Relaxed structures: Ru(0001) on TiO2(100) (rutile structure)

The metal film is strained to fit the substrate, and the learned potential PET-MAD placed it. DFT then relaxed the substrate's upper half and the film's two nearest planes, with the rest of the film rigid.

The substrate's slab alone (40 O and 20 Ti atoms), relaxed in r2SCAN+rVV10:
60
Lattice="-4.5833 -5.9037 0 9.1667 -2.9518 0 0 0 27.9408" pbc="T T F"
O -2.968 -5.904 5.5
O 1.616 -5.904 5.5
O 6.199 -5.904 5.5
O 1.616 -2.952 5.5
O 6.199 -2.952 5.5
Ti 2.113 -7.379 6.474
Ti -2.47 -4.427 6.474
Ti 2.113 -4.427 6.474
Ti 6.697 -4.427 6.474
Ti 2.113 -1.476 6.474
O -1.281 -5.904 7.274
O 3.303 -5.904 7.274
O -1.281 -2.952 7.274
O 3.303 -2.952 7.274
O 7.886 -2.952 7.274
O 0.923 -7.38 7.854
O 5.506 -7.38 7.854
O 0.923 -4.428 7.854
O 5.506 -4.428 7.854
O 0.923 -1.476 7.854
Ti -0.134 -5.903 8.718
Ti 4.449 -5.903 8.718
Ti -0.134 -2.951 8.718
Ti 4.449 -2.951 8.718
Ti 9.033 -2.951 8.718
O 3.686 -7.38 9.639
O -0.897 -4.428 9.639
O 3.686 -4.428 9.639
O -0.897 -1.476 9.639
O 3.686 -1.476 9.639
O -3.198 -5.904 10.172
O 1.385 -5.904 10.172
O 5.969 -5.904 10.172
O 1.385 -2.952 10.172
O 5.969 -2.952 10.172
Ti 2.163 -7.38 11.079
Ti -2.421 -4.428 11.079
Ti 2.163 -4.428 11.079
Ti 6.746 -4.428 11.079
Ti 2.163 -1.476 11.079
O -1.354 -5.904 11.932
O 3.23 -5.904 11.932
O -1.354 -2.952 11.932
O 3.23 -2.952 11.932
O 7.813 -2.952 11.932
O 1.026 -7.38 12.531
O 5.61 -7.38 12.531
O 1.026 -4.428 12.531
O 5.61 -4.428 12.531
O 1.026 -1.476 12.531
Ti -0.171 -5.904 13.32
Ti 4.413 -5.904 13.32
Ti -0.171 -2.952 13.32
Ti 4.413 -2.952 13.32
Ti 8.996 -2.952 13.32
O 3.909 -7.38 14.29
O -0.674 -4.428 14.29
O 3.909 -4.428 14.29
O -0.674 -1.476 14.29
O 3.909 -1.476 14.29

The strained film alone (40 Ru atoms), relaxed in r2SCAN+rVV10:
40
Lattice="-4.5833 -5.9037 0 9.1667 -2.9518 0 0 0 27.9408" pbc="T T F"
Ru 0.719 -6.787 16.699
Ru 3.469 -6.197 16.699
Ru 6.219 -5.606 16.699
Ru -3.865 -5.311 16.699
Ru -1.115 -4.721 16.699
Ru 1.635 -4.13 16.699
Ru 4.385 -3.54 16.699
Ru 7.135 -2.95 16.699
Ru -0.198 -2.064 16.699
Ru 2.552 -1.474 16.699
Ru 3.765 -7.781 18.696
Ru -0.818 -6.305 18.696
Ru 1.932 -5.715 18.696
Ru 4.682 -5.124 18.696
Ru 7.432 -4.534 18.696
Ru -2.651 -4.239 18.696
Ru 0.099 -3.648 18.696
Ru 2.849 -3.058 18.696
Ru 5.599 -2.468 18.696
Ru 1.015 -0.992 18.696
Ru 0.715 -6.787 20.77
Ru 3.465 -6.196 20.77
Ru 6.215 -5.606 20.77
Ru -3.868 -5.311 20.77
Ru -1.118 -4.72 20.77
Ru 1.632 -4.13 20.77
Ru 4.382 -3.54 20.77
Ru 7.132 -2.949 20.77
Ru -0.201 -2.064 20.77
Ru 2.549 -1.473 20.77
Ru 3.771 -7.771 22.897
Ru -0.812 -6.295 22.897
Ru 1.938 -5.704 22.897
Ru 4.688 -5.114 22.897
Ru 7.438 -4.524 22.897
Ru -2.646 -4.228 22.897
Ru 0.104 -3.638 22.897
Ru 2.854 -3.048 22.897
Ru 5.604 -2.457 22.897
Ru 1.021 -0.981 22.897
